Relaxed structures from a DFT study of an adlayer of C2H4 on Al/Rh-terminated RhAl(110)

They can include metastable forms and reference structures, such as a clean host or a free molecule. Learned potentials proposed many of the starting structures, and made any amorphous part.

A slab (Al32C8H16Rh32), relaxed in rev-vdW-DF2 with the first 32 atoms held:
88
Lattice="10.3569 0 0 -3.4523 9.7646 0 0 0 22.5" pbc="T T F"
Rh 0.863 1.221 6
Al 3.452 1.221 6
Rh 6.042 1.221 6
Al 8.631 1.221 6
Al 0 3.662 6
Rh 2.589 3.662 6
Al 5.178 3.662 6
Rh 7.768 3.662 6
Rh -0.863 6.103 6
Al 1.726 6.103 6
Rh 4.315 6.103 6
Al 6.905 6.103 6
Al -1.726 8.544 6
Rh 0.863 8.544 6
Al 3.452 8.544 6
Rh 6.042 8.544 6
Al 0 0 8.114
Rh 2.589 0 8.114
Al 5.178 0 8.114
Rh 7.768 0 8.114
Rh -0.863 2.441 8.114
Al 1.726 2.441 8.114
Rh 4.315 2.441 8.114
Al 6.905 2.441 8.114
Al -1.726 4.882 8.114
Rh 0.863 4.882 8.114
Al 3.452 4.882 8.114
Rh 6.042 4.882 8.114
Rh -2.589 7.324 8.114
Al 0 7.324 8.114
Rh 2.589 7.324 8.114
Al 5.179 7.324 8.114
Rh 0.829 1.247 10.202
Rh 6.006 1.243 10.207
Al 8.632 1.22 10.249
Rh 2.625 3.639 10.207
Rh 7.802 3.635 10.202
Al -0.002 3.662 10.249
Rh -0.9 6.125 10.199
Al 1.724 6.104 10.249
Rh 4.279 6.126 10.203
Al 6.902 6.103 10.245
Al -1.723 8.543 10.245
Rh 0.899 8.52 10.203
Al 3.454 8.543 10.249
Rh 6.078 8.521 10.199
Al 3.451 1.223 10.253
Al 5.179 3.659 10.253
Rh 0.855 4.885 12.22
Rh 6.047 4.887 12.219
Rh -0.869 9.759 12.219
Rh 4.323 9.761 12.22
Al 5.176 0 12.339
Al 1.717 2.43 12.331
Al 6.913 2.452 12.331
Al -1.721 4.892 12.332
Al 3.455 4.881 12.339
Al 0 7.322 12.326
Al 5.178 7.325 12.326
Al 6.9 9.754 12.332
Rh -0.863 2.441 12.514
Rh 4.315 2.44 12.512
Rh -2.589 7.323 12.499
Rh 2.589 7.323 12.5
C 4.505 1.757 14.622
C 8.798 2.309 14.624
C -0.169 2.57 14.625
C 4.125 3.119 14.623
C 2.766 6.635 14.61
C 7.899 6.628 14.613
C -2.723 8.016 14.613
C 2.41 8.004 14.611
H 3.76 0.998 14.87
H 8.442 1.306 14.868
H 5.531 1.491 14.892
H 0.523 1.766 14.892
H 8.105 3.113 14.892
H 3.099 3.384 14.893
H 0.187 3.572 14.871
H 4.869 3.877 14.874
H 2.008 5.89 14.861
H 7.096 5.929 14.856
H -1.456 6.277 14.875
H 3.788 6.353 14.878
H 1.387 8.286 14.878
H 6.631 8.367 14.874
H -1.921 8.715 14.858
H 3.167 8.749 14.865

A slab (Al32C10H20Rh32), relaxed in rev-vdW-DF2 with the first 32 atoms held:
94
Lattice="10.3569 0 0 -3.4523 9.7646 0 0 0 22.5" pbc="T T F"
Rh 0.863 1.221 6
Al 3.452 1.221 6
Rh 6.042 1.221 6
Al 8.631 1.221 6
Al 0 3.662 6
Rh 2.589 3.662 6
Al 5.178 3.662 6
Rh 7.768 3.662 6
Rh -0.863 6.103 6
Al 1.726 6.103 6
Rh 4.315 6.103 6
Al 6.905 6.103 6
Al -1.726 8.544 6
Rh 0.863 8.544 6
Al 3.452 8.544 6
Rh 6.042 8.544 6
Al 0 0 8.114
Rh 2.589 0 8.114
Al 5.178 0 8.114
Rh 7.768 0 8.114
Rh -0.863 2.441 8.114
Al 1.726 2.441 8.114
Rh 4.315 2.441 8.114
Al 6.905 2.441 8.114
Al -1.726 4.882 8.114
Rh 0.863 4.882 8.114
Al 3.452 4.882 8.114
Rh 6.042 4.882 8.114
Rh -2.589 7.324 8.114
Al 0 7.324 8.114
Rh 2.589 7.324 8.114
Al 5.179 7.324 8.114
Rh 0.884 1.205 10.2
Rh 6.021 1.236 10.2
Al 8.631 1.221 10.208
Rh 2.586 3.659 10.25
Al 5.175 3.675 10.242
Rh 7.793 3.651 10.153
Rh -0.821 6.067 10.205
Rh 4.274 6.138 10.205
Al 6.905 6.103 10.206
Al -1.722 8.53 10.243
Rh 0.867 8.546 10.25
Rh 6.017 8.555 10.153
Al 3.453 1.22 10.297
Al 0.005 3.665 10.275
Al 1.726 6.103 10.307
Al 3.448 8.541 10.274
Rh 6.064 4.916 12.202
Rh 7.746 7.29 12.202
Al 5.205 0.032 12.315
Rh 7.801 0.097 12.315
Rh 9.462 2.344 12.315
Al 1.7 2.408 12.315
Al 6.909 2.525 12.26
Al 3.469 4.899 12.306
Al -0.016 7.306 12.307
Al 6.901 9.681 12.26
Al 8.581 4.878 12.388
Al 5.229 7.328 12.388
Rh 4.355 2.477 12.464
Rh 0.811 4.841 12.49
Rh 2.643 7.365 12.49
Rh -0.902 9.728 12.464
C 8.353 0.539 14.413
C 8.913 1.901 14.414
C 1.893 0.419 14.532
C 5.016 2.019 14.53
C -0.103 5.107 14.502
C 3.561 7.098 14.5
C 4.235 3.198 14.563
C 1.146 4.445 14.611
C 2.312 7.76 14.612
C -0.78 9.004 14.562
H 0.821 0.332 14.725
H 6.089 2.108 14.722
H 4.761 4.144 14.725
H -1.014 4.536 14.711
H 4.472 7.669 14.709
H -1.308 8.059 14.724
H 8.217 2.671 14.78
H -0.187 6.146 14.825
H 3.646 6.059 14.823
H 5.598 9.535 14.779
H 7.378 0.426 14.908
H 4.581 1.094 14.915
H 2.331 1.343 14.917
H -0.468 2.014 14.908
H 1.133 3.386 14.88
H 2.324 8.818 14.882
H 3.23 3.157 14.976
H 1.993 4.997 15.019
H 1.466 7.207 15.021
H 0.226 9.042 14.974

A slab (Al32C10H20Rh32), relaxed in rev-vdW-DF2 with the first 32 atoms held:
94
Lattice="10.3569 0 0 -3.4523 9.7646 0 0 0 22.5" pbc="T T F"
Rh 0.863 1.221 6
Al 3.452 1.221 6
Rh 6.042 1.221 6
Al 8.631 1.221 6
Al 0 3.662 6
Rh 2.589 3.662 6
Al 5.178 3.662 6
Rh 7.768 3.662 6
Rh -0.863 6.103 6
Al 1.726 6.103 6
Rh 4.315 6.103 6
Al 6.905 6.103 6
Al -1.726 8.544 6
Rh 0.863 8.544 6
Al 3.452 8.544 6
Rh 6.042 8.544 6
Al 0 0 8.114
Rh 2.589 0 8.114
Al 5.178 0 8.114
Rh 7.768 0 8.114
Rh -0.863 2.441 8.114
Al 1.726 2.441 8.114
Rh 4.315 2.441 8.114
Al 6.905 2.441 8.114
Al -1.726 4.882 8.114
Rh 0.863 4.882 8.114
Al 3.452 4.882 8.114
Rh 6.042 4.882 8.114
Rh -2.589 7.324 8.114
Al 0 7.324 8.114
Rh 2.589 7.324 8.114
Al 5.179 7.324 8.114
Rh 0.883 1.203 10.202
Rh 6.022 1.238 10.202
Al 8.631 1.221 10.212
Rh 2.587 3.661 10.248
Al 5.176 3.678 10.241
Rh 7.792 3.651 10.158
Rh -0.82 6.065 10.201
Rh 4.273 6.141 10.201
Al 6.904 6.103 10.203
Al -1.723 8.528 10.24
Rh 0.865 8.545 10.248
Rh 6.017 8.555 10.158
Al 3.452 1.22 10.296
Al 0.004 3.664 10.273
Al 1.726 6.103 10.304
Al 3.449 8.542 10.274
Rh 6.056 4.924 12.198
Rh 7.754 7.282 12.197
Al 5.197 0.019 12.303
Rh 7.805 0.093 12.321
Rh 9.456 2.349 12.32
Al 1.707 2.422 12.302
Al 6.897 2.518 12.274
Al 3.48 4.909 12.305
Al -0.026 7.297 12.304
Al 6.912 9.688 12.273
Al 8.578 4.877 12.391
Al 5.231 7.331 12.391
Rh 4.353 2.478 12.458
Rh 0.815 4.841 12.487
Rh 2.638 7.365 12.487
Rh -0.902 9.727 12.457
C 8.315 0.556 14.423
C 8.944 1.887 14.422
C 1.633 0.168 14.475
C 5.265 2.266 14.477
C -0.086 5.082 14.506
C 3.54 7.123 14.505
C 4.001 2.894 14.584
C 1.175 4.445 14.606
C 2.278 7.76 14.607
C -0.555 9.304 14.583
H 6.15 2.883 14.672
H -0.986 4.494 14.713
H 4.44 7.711 14.713
H -2.705 9.317 14.667
H 1.52 1.2 14.815
H 5.378 1.234 14.814
H 8.297 2.687 14.808
H 3.987 3.953 14.848
H -0.196 6.119 14.829
H 3.651 6.086 14.827
H -0.543 8.244 14.844
H 5.51 9.521 14.81
H 7.328 0.505 14.903
H -0.426 1.939 14.902
H 1.189 3.386 14.873
H 2.264 8.818 14.874
H 3.732 0.109 14.989
H 3.165 2.322 14.987
H 2.016 5.009 15.01
H 1.439 7.195 15.01

A slab (Al32C10H20Rh32), relaxed in rev-vdW-DF2 with the first 32 atoms held:
94
Lattice="10.3569 0 0 -3.4523 9.7646 0 0 0 22.5" pbc="T T F"
Rh 0.863 1.221 6
Al 3.452 1.221 6
Rh 6.042 1.221 6
Al 8.631 1.221 6
Al 0 3.662 6
Rh 2.589 3.662 6
Al 5.178 3.662 6
Rh 7.768 3.662 6
Rh -0.863 6.103 6
Al 1.726 6.103 6
Rh 4.315 6.103 6
Al 6.905 6.103 6
Al -1.726 8.544 6
Rh 0.863 8.544 6
Al 3.452 8.544 6
Rh 6.042 8.544 6
Al 0 0 8.114
Rh 2.589 0 8.114
Al 5.178 0 8.114
Rh 7.768 0 8.114
Rh -0.863 2.441 8.114
Al 1.726 2.441 8.114
Rh 4.315 2.441 8.114
Al 6.905 2.441 8.114
Al -1.726 4.882 8.114
Rh 0.863 4.882 8.114
Al 3.452 4.882 8.114
Rh 6.042 4.882 8.114
Rh -2.589 7.324 8.114
Al 0 7.324 8.114
Rh 2.589 7.324 8.114
Al 5.179 7.324 8.114
Rh 0.817 1.246 10.188
Al 3.457 1.223 10.211
Rh 6.007 1.245 10.201
Al 8.621 1.225 10.248
Rh 2.624 3.637 10.192
Al -0.008 3.665 10.234
Rh 7.763 3.661 10.247
Rh -0.898 6.128 10.191
Al 1.734 6.1 10.234
Rh 4.32 6.104 10.248
Al -1.73 8.542 10.211
Rh 0.909 8.518 10.188
Al 3.463 8.539 10.248
Rh 6.076 8.52 10.201
Al 5.179 3.659 10.298
Al 6.904 6.105 10.298
Rh 2.589 0 12.155
Rh 7.768 0 12.227
Rh 0.863 4.882 12.205
Al 10.34 0.026 12.309
Al 1.718 2.446 12.27
Al 6.89 2.394 12.332
Al -1.714 4.891 12.305
Al 3.441 4.873 12.305
Al 0.009 7.318 12.27
Al 5.193 7.37 12.332
Al 1.743 9.739 12.309
Rh 4.251 2.368 12.462
Rh -0.844 2.463 12.538
Rh 6.042 4.882 12.478
Rh 2.57 7.301 12.537
Rh -2.524 7.396 12.462
C 3.247 2.353 14.461
C -1.519 7.414 14.461
H 2.441 1.622 14.605
C 4.583 1.87 14.563
C -0.544 3.203 14.615
C 6.707 4.629 14.556
C 5.383 5.133 14.558
C 2.279 6.561 14.615
C 7.501 7.893 14.563
H -0.715 8.146 14.605
C 9.621 1.802 14.651
C 2.459 7.963 14.65
H 4.727 0.812 14.791
H 2.996 3.343 14.85
H 0.453 3.615 14.785
H 1.284 6.141 14.786
H -1.265 6.424 14.849
H -3.002 8.951 14.791
H 0.125 1.169 14.881
H 6.885 3.592 14.855
H 4.58 4.459 14.856
H 7.509 5.302 14.854
H 5.205 6.169 14.857
H 1.594 8.589 14.881
H 8.666 1.384 14.975
H 5.339 2.505 15.025
H -1.346 3.854 14.957
H 3.085 5.916 14.957
H 6.746 7.257 15.026
H 3.411 8.388 14.973

A slab (Al32C10H20Rh32), relaxed in rev-vdW-DF2 with the first 32 atoms held:
94
Lattice="10.3569 0 0 -3.4523 9.7646 0 0 0 22.5" pbc="T T F"
Rh 0.863 1.221 6
Al 3.452 1.221 6
Rh 6.042 1.221 6
Al 8.631 1.221 6
Al 0 3.662 6
Rh 2.589 3.662 6
Al 5.178 3.662 6
Rh 7.768 3.662 6
Rh -0.863 6.103 6
Al 1.726 6.103 6
Rh 4.315 6.103 6
Al 6.905 6.103 6
Al -1.726 8.544 6
Rh 0.863 8.544 6
Al 3.452 8.544 6
Rh 6.042 8.544 6
Al 0 0 8.114
Rh 2.589 0 8.114
Al 5.178 0 8.114
Rh 7.768 0 8.114
Rh -0.863 2.441 8.114
Al 1.726 2.441 8.114
Rh 4.315 2.441 8.114
Al 6.905 2.441 8.114
Al -1.726 4.882 8.114
Rh 0.863 4.882 8.114
Al 3.452 4.882 8.114
Rh 6.042 4.882 8.114
Rh -2.589 7.324 8.114
Al 0 7.324 8.114
Rh 2.589 7.324 8.114
Al 5.179 7.324 8.114
Rh 0.826 1.246 10.19
Al 3.442 1.225 10.24
Rh 5.997 1.25 10.197
Al 8.63 1.223 10.21
Rh 7.805 3.641 10.191
Rh -0.863 6.104 10.248
Rh 4.282 6.125 10.197
Al 6.913 6.097 10.241
Al -1.72 8.538 10.232
Rh 0.901 8.52 10.198
Al 3.451 8.536 10.214
Rh 6.082 8.511 10.184
Al -0.004 3.663 10.296
Rh 2.586 3.666 10.254
Al 5.172 3.669 10.252
Al 1.728 6.104 10.299
Rh 6.059 4.892 12.224
Rh -0.881 9.76 12.208
Rh 4.316 9.756 12.155
Al 5.163 0.005 12.3
Al 1.718 2.417 12.312
Al 6.89 2.465 12.28
Al 3.494 4.902 12.331
Al 8.59 4.862 12.329
Al 0.01 7.346 12.313
Al 5.217 7.314 12.295
Al -3.446 9.762 12.269
Rh 4.314 2.417 12.485
Rh 9.437 2.355 12.458
Rh 0.845 4.882 12.469
Rh -2.576 7.356 12.538
Rh 2.648 7.387 12.469
C 9.694 1.41 14.469
C 4.798 1.616 14.516
C 8.808 2.521 14.547
C 0.308 5.449 14.527
C 2.504 8.281 14.508
H 9.261 0.411 14.604
C 4.053 2.811 14.63
C 1.212 4.362 14.566
C 3.271 7.088 14.553
C 7.108 7.26 14.647
C -1.997 7.918 14.611
H 3.036 9.227 14.642
H 4.286 0.682 14.759
H 5.859 1.623 14.775
H 7.753 2.323 14.756
H -0.74 5.295 14.802
H 0.686 6.429 14.823
H 4.342 7.164 14.752
H -1.949 8.998 14.77
H 0.351 1.494 14.87
H 0.843 3.38 14.861
H 4.559 3.726 14.946
H 2.232 4.546 14.894
H 6.22 7.859 14.866
H 1.491 8.286 14.92
H 3.017 2.717 14.95
H -1.202 3.444 15.011
H 2.827 6.201 15.001
H 7.039 6.225 14.986
H -1.113 7.393 14.966

A slab (Al32C12H24Rh32), relaxed in rev-vdW-DF2 with the first 32 atoms held:
100
Lattice="10.3569 0 0 -3.4523 9.7646 0 0 0 22.5" pbc="T T F"
Rh 0.863 1.221 6
Al 3.452 1.221 6
Rh 6.042 1.221 6
Al 8.631 1.221 6
Al 0 3.662 6
Rh 2.589 3.662 6
Al 5.178 3.662 6
Rh 7.768 3.662 6
Rh -0.863 6.103 6
Al 1.726 6.103 6
Rh 4.315 6.103 6
Al 6.905 6.103 6
Al -1.726 8.544 6
Rh 0.863 8.544 6
Al 3.452 8.544 6
Rh 6.042 8.544 6
Al 0 0 8.114
Rh 2.589 0 8.114
Al 5.178 0 8.114
Rh 7.768 0 8.114
Rh -0.863 2.441 8.114
Al 1.726 2.441 8.114
Rh 4.315 2.441 8.114
Al 6.905 2.441 8.114
Al -1.726 4.882 8.114
Rh 0.863 4.882 8.114
Al 3.452 4.882 8.114
Rh 6.042 4.882 8.114
Rh -2.589 7.324 8.114
Al 0 7.324 8.114
Rh 2.589 7.324 8.114
Al 5.179 7.324 8.114
Rh 0.882 1.203 10.209
Rh 6.022 1.238 10.209
Al 8.63 1.221 10.207
Rh 7.768 3.662 10.161
Rh -0.844 6.086 10.209
Rh 4.295 6.12 10.209
Al 6.904 6.103 10.207
Rh 6.042 8.544 10.161
Al 3.452 1.221 10.296
Al 0.012 3.659 10.253
Rh 2.589 3.662 10.254
Al 5.167 3.665 10.253
Al 1.726 6.103 10.296
Al -1.714 8.541 10.253
Rh 0.863 8.544 10.254
Al 3.441 8.548 10.253
Al 5.2 0.019 12.305
Rh 7.818 0.083 12.317
Al 1.704 2.423 12.305
Rh 9.442 2.36 12.317
Al 6.888 2.505 12.265
Al 8.647 4.819 12.265
Al 3.474 4.901 12.305
Rh 6.092 4.965 12.317
Rh 7.716 7.242 12.317
Al -0.023 7.306 12.305
Al 5.162 7.387 12.265
Al 6.921 9.701 12.265
Rh 4.354 2.477 12.476
Rh 0.823 4.847 12.476
Rh 2.628 7.36 12.476
Rh -0.903 9.729 12.476
C 8.32 0.55 14.415
C 8.943 1.891 14.415
C 6.594 5.432 14.415
C 7.216 6.774 14.415
C 1.654 0.238 14.483
C 5.249 2.207 14.483
C -0.072 5.12 14.483
C 3.523 7.09 14.483
C 4.012 2.892 14.594
C 1.164 4.435 14.594
C 2.286 7.774 14.594
C -0.562 9.317 14.594
H 6.163 2.772 14.691
H -0.987 4.557 14.692
H 4.437 7.655 14.691
H -2.713 9.439 14.691
H 5.311 1.171 14.821
H 1.593 1.275 14.82
H 8.287 2.676 14.82
H 7.249 4.647 14.821
H 3.585 6.054 14.82
H -0.133 6.157 14.82
H 6.56 7.559 14.819
H 5.522 9.529 14.821
H 7.339 0.494 14.906
H -0.435 1.949 14.908
H 1.137 3.379 14.869
H 4.038 3.948 14.868
H 5.613 5.375 14.906
H -2.161 6.831 14.908
H -0.59 8.261 14.869
H 2.312 8.83 14.868
H 3.745 0.089 15.005
H 3.158 2.355 15.006
H 2.019 4.972 15.005
H 1.432 7.237 15.006

A slab (Al32C12H24Rh32), relaxed in rev-vdW-DF2 with the first 32 atoms held:
100
Lattice="10.3569 0 0 -3.4523 9.7646 0 0 0 22.5" pbc="T T F"
Rh 0.863 1.221 6
Al 3.452 1.221 6
Rh 6.042 1.221 6
Al 8.631 1.221 6
Al 0 3.662 6
Rh 2.589 3.662 6
Al 5.178 3.662 6
Rh 7.768 3.662 6
Rh -0.863 6.103 6
Al 1.726 6.103 6
Rh 4.315 6.103 6
Al 6.905 6.103 6
Al -1.726 8.544 6
Rh 0.863 8.544 6
Al 3.452 8.544 6
Rh 6.042 8.544 6
Al 0 0 8.114
Rh 2.589 0 8.114
Al 5.178 0 8.114
Rh 7.768 0 8.114
Rh -0.863 2.441 8.114
Al 1.726 2.441 8.114
Rh 4.315 2.441 8.114
Al 6.905 2.441 8.114
Al -1.726 4.882 8.114
Rh 0.863 4.882 8.114
Al 3.452 4.882 8.114
Rh 6.042 4.882 8.114
Rh -2.589 7.324 8.114
Al 0 7.324 8.114
Rh 2.589 7.324 8.114
Al 5.179 7.324 8.114
Rh 6.067 8.53 10.147
Rh 0.865 1.211 10.246
Al 8.632 1.223 10.202
Rh 5.992 1.264 10.201
Rh 7.786 3.643 10.195
Rh -0.84 6.087 10.2
Rh 4.299 6.116 10.199
Al 6.911 6.098 10.207
Rh 0.863 8.546 10.242
Al 3.441 8.546 10.203
Al 3.442 1.227 10.29
Al 0.007 3.648 10.28
Rh 2.586 3.662 10.254
Al 5.169 3.671 10.258
Al 1.728 6.103 10.287
Al -1.714 8.545 10.251
Rh 7.758 0.002 12.145
Al 5.182 0.023 12.286
Al 1.713 2.43 12.317
Al 6.885 2.483 12.291
Al -1.7 4.853 12.254
Al 3.48 4.912 12.291
Rh 6.099 4.976 12.325
Al -0.013 7.311 12.285
Rh 7.73 7.253 12.323
Al 5.174 7.371 12.256
Al 6.882 9.694 12.287
Rh 9.427 2.349 12.43
Rh 2.648 7.385 12.444
Rh 4.343 2.488 12.491
Rh 0.842 4.883 12.476
Rh -0.887 9.723 12.468
C 8.365 2.215 14.386
C 6.596 5.487 14.416
C 7.248 6.817 14.422
C 3.689 7.207 14.397
C 1.847 0.073 14.542
H 7.612 1.428 14.505
C 9.713 1.795 14.519
C 5.206 2.334 14.53
C 0.016 5.206 14.505
C -0.327 9.244 14.536
C 3.905 2.88 14.599
C 1.32 4.661 14.597
H 4.599 7.798 14.564
C 2.451 7.885 14.558
H 9.864 0.738 14.738
H 6.029 3.016 14.729
H 8.073 3.169 14.828
H -0.835 4.575 14.774
H 7.247 4.709 14.837
H -0.136 6.248 14.791
H 3.787 6.186 14.77
H 6.61 7.614 14.829
H -0.265 8.182 14.776
H 2.493 8.947 14.809
H -2.454 9.191 14.76
H 3.971 0.055 14.909
H 1.734 1.086 14.921
H 5.386 1.317 14.885
H 1.444 3.632 14.928
H 3.82 3.937 14.853
H 2.123 5.315 14.93
H 5.623 5.442 14.923
H -2.132 6.847 14.923
H 3.102 2.266 15.004
H 0.052 2.453 15.039
H 1.629 7.356 15.041

A slab (Al32C12H24Rh32), relaxed in rev-vdW-DF2 with the first 32 atoms held:
100
Lattice="10.3569 0 0 -3.4523 9.7646 0 0 0 22.5" pbc="T T F"
Rh 0.863 1.221 6
Al 3.452 1.221 6
Rh 6.042 1.221 6
Al 8.631 1.221 6
Al 0 3.662 6
Rh 2.589 3.662 6
Al 5.178 3.662 6
Rh 7.768 3.662 6
Rh -0.863 6.103 6
Al 1.726 6.103 6
Rh 4.315 6.103 6
Al 6.905 6.103 6
Al -1.726 8.544 6
Rh 0.863 8.544 6
Al 3.452 8.544 6
Rh 6.042 8.544 6
Al 0 0 8.114
Rh 2.589 0 8.114
Al 5.178 0 8.114
Rh 7.768 0 8.114
Rh -0.863 2.441 8.114
Al 1.726 2.441 8.114
Rh 4.315 2.441 8.114
Al 6.905 2.441 8.114
Al -1.726 4.882 8.114
Rh 0.863 4.882 8.114
Al 3.452 4.882 8.114
Rh 6.042 4.882 8.114
Rh -2.589 7.324 8.114
Al 0 7.324 8.114
Rh 2.589 7.324 8.114
Al 5.179 7.324 8.114
Rh 0.863 1.225 10.162
Rh 6.022 1.233 10.204
Al 8.62 1.223 10.206
Rh 7.749 3.683 10.209
Rh -0.845 6.082 10.209
Al -1.715 8.541 10.207
Rh 0.882 8.531 10.204
Rh 6.041 8.54 10.162
Al 3.458 1.228 10.259
Al 0.001 3.66 10.258
Rh 2.588 3.656 10.257
Al 5.17 3.674 10.288
Al 1.735 6.091 10.288
Rh 4.317 6.109 10.257
Al 6.903 6.104 10.258
Al 3.447 8.537 10.259
Al 0 0 12.22
Al 5.178 0 12.28
Rh 7.8 0.065 12.322
Rh 9.436 2.346 12.322
Al 1.697 2.377 12.304
Al 6.868 2.466 12.265
Al -1.726 4.882 12.305
Al 3.452 4.882 12.326
Al 0.036 7.298 12.265
Rh -2.531 7.419 12.322
Al 5.207 7.388 12.304
Rh -0.895 9.7 12.322
Rh 4.306 2.407 12.479
Rh 0.815 4.816 12.469
Rh 6.09 4.948 12.469
Rh 2.599 7.358 12.479
C 8.37 0.439 14.418
C 9.123 1.712 14.42
C -2.217 8.052 14.42
C -1.464 9.325 14.418
C 4.991 1.939 14.525
C 6.984 4.829 14.489
C -0.079 4.935 14.489
C 1.914 7.825 14.525
C 3.703 2.518 14.587
C 1.213 4.364 14.57
C 5.692 5.4 14.57
C 3.202 7.246 14.586
H -0.912 4.263 14.684
H 7.817 5.502 14.684
H 1.412 0.406 14.819
H 5.087 0.879 14.766
H 2.866 1.867 14.834
H 1.273 3.303 14.818
H 5.633 6.461 14.818
H 4.04 7.897 14.834
H 1.819 8.885 14.766
H 5.493 9.358 14.819
H 7.383 0.484 14.902
H -0.237 1.648 14.877
H 5.849 2.522 14.86
H 8.566 2.542 14.875
H 7.146 3.819 14.866
H -0.24 5.946 14.867
H -1.661 7.223 14.875
H 1.056 7.242 14.86
H 7.142 8.116 14.877
H -0.478 9.28 14.902
H 3.597 3.532 14.964
H 4.889 4.803 14.999
H 2.016 4.961 14.998
H 3.308 6.232 14.964

A slab (Al32C12H24Rh32), relaxed in rev-vdW-DF2 with the first 32 atoms held:
100
Lattice="10.3569 0 0 -3.4523 9.7646 0 0 0 22.5" pbc="T T F"
Rh 0.863 1.221 6
Al 3.452 1.221 6
Rh 6.042 1.221 6
Al 8.631 1.221 6
Al 0 3.662 6
Rh 2.589 3.662 6
Al 5.178 3.662 6
Rh 7.768 3.662 6
Rh -0.863 6.103 6
Al 1.726 6.103 6
Rh 4.315 6.103 6
Al 6.905 6.103 6
Al -1.726 8.544 6
Rh 0.863 8.544 6
Al 3.452 8.544 6
Rh 6.042 8.544 6
Al 0 0 8.114
Rh 2.589 0 8.114
Al 5.178 0 8.114
Rh 7.768 0 8.114
Rh -0.863 2.441 8.114
Al 1.726 2.441 8.114
Rh 4.315 2.441 8.114
Al 6.905 2.441 8.114
Al -1.726 4.882 8.114
Rh 0.863 4.882 8.114
Al 3.452 4.882 8.114
Rh 6.042 4.882 8.114
Rh -2.589 7.324 8.114
Al 0 7.324 8.114
Rh 2.589 7.324 8.114
Al 5.179 7.324 8.114
Rh 0.867 1.222 10.162
Rh 6.016 1.23 10.209
Al 8.624 1.23 10.207
Rh 7.749 3.676 10.204
Rh -0.844 6.089 10.204
Al -1.719 8.535 10.207
Rh 0.889 8.534 10.209
Rh 6.038 8.542 10.162
Al 3.451 1.222 10.258
Al 0.005 3.669 10.258
Rh 2.584 3.658 10.257
Al 5.165 3.666 10.288
Al 1.74 6.098 10.288
Rh 4.321 6.106 10.257
Al 6.9 6.096 10.258
Al 3.454 8.543 10.258
Al 0 0 12.22
Al 5.179 0 12.305
Rh 7.837 0.084 12.322
Al 1.676 2.392 12.304
Rh 9.442 2.387 12.322
Al 6.869 2.467 12.264
Al -1.726 4.882 12.279
Al 3.453 4.882 12.326
Al 0.036 7.297 12.264
Rh -2.537 7.377 12.323
Al 5.229 7.372 12.304
Rh -0.932 9.68 12.322
Rh 4.271 2.376 12.469
Rh 0.833 4.859 12.478
Rh 6.072 4.905 12.478
Rh 2.634 7.388 12.469
C 8.336 0.579 14.42
C 9.271 1.724 14.418
C -2.365 8.039 14.418
C -1.429 9.184 14.42
C 4.691 1.576 14.489
C 6.743 4.422 14.525
C 0.164 5.34 14.525
C 2.216 8.186 14.49
C 3.721 2.603 14.573
C 1.141 4.321 14.584
C 5.766 5.442 14.585
C 3.187 7.16 14.572
H 4.336 0.567 14.685
H 2.571 9.196 14.686
H -0.094 1.476 14.822
H 2.703 2.304 14.823
H 0.808 3.314 14.831
H 7.773 4.687 14.766
H -0.866 5.074 14.767
H 6.1 6.449 14.832
H 4.205 7.46 14.822
H 7.001 8.287 14.822
H 1.617 0.334 14.874
H 7.367 0.812 14.88
H 5.699 1.761 14.862
H 8.889 2.635 14.9
H 6.48 3.419 14.861
H 0.426 6.344 14.862
H -1.982 7.127 14.9
H 1.208 8.001 14.864
H -0.46 8.95 14.88
H 5.29 9.428 14.873
H 4.016 3.56 14.999
H 2.132 4.56 14.962
H 4.776 5.203 14.964
H 2.892 6.202 14.998
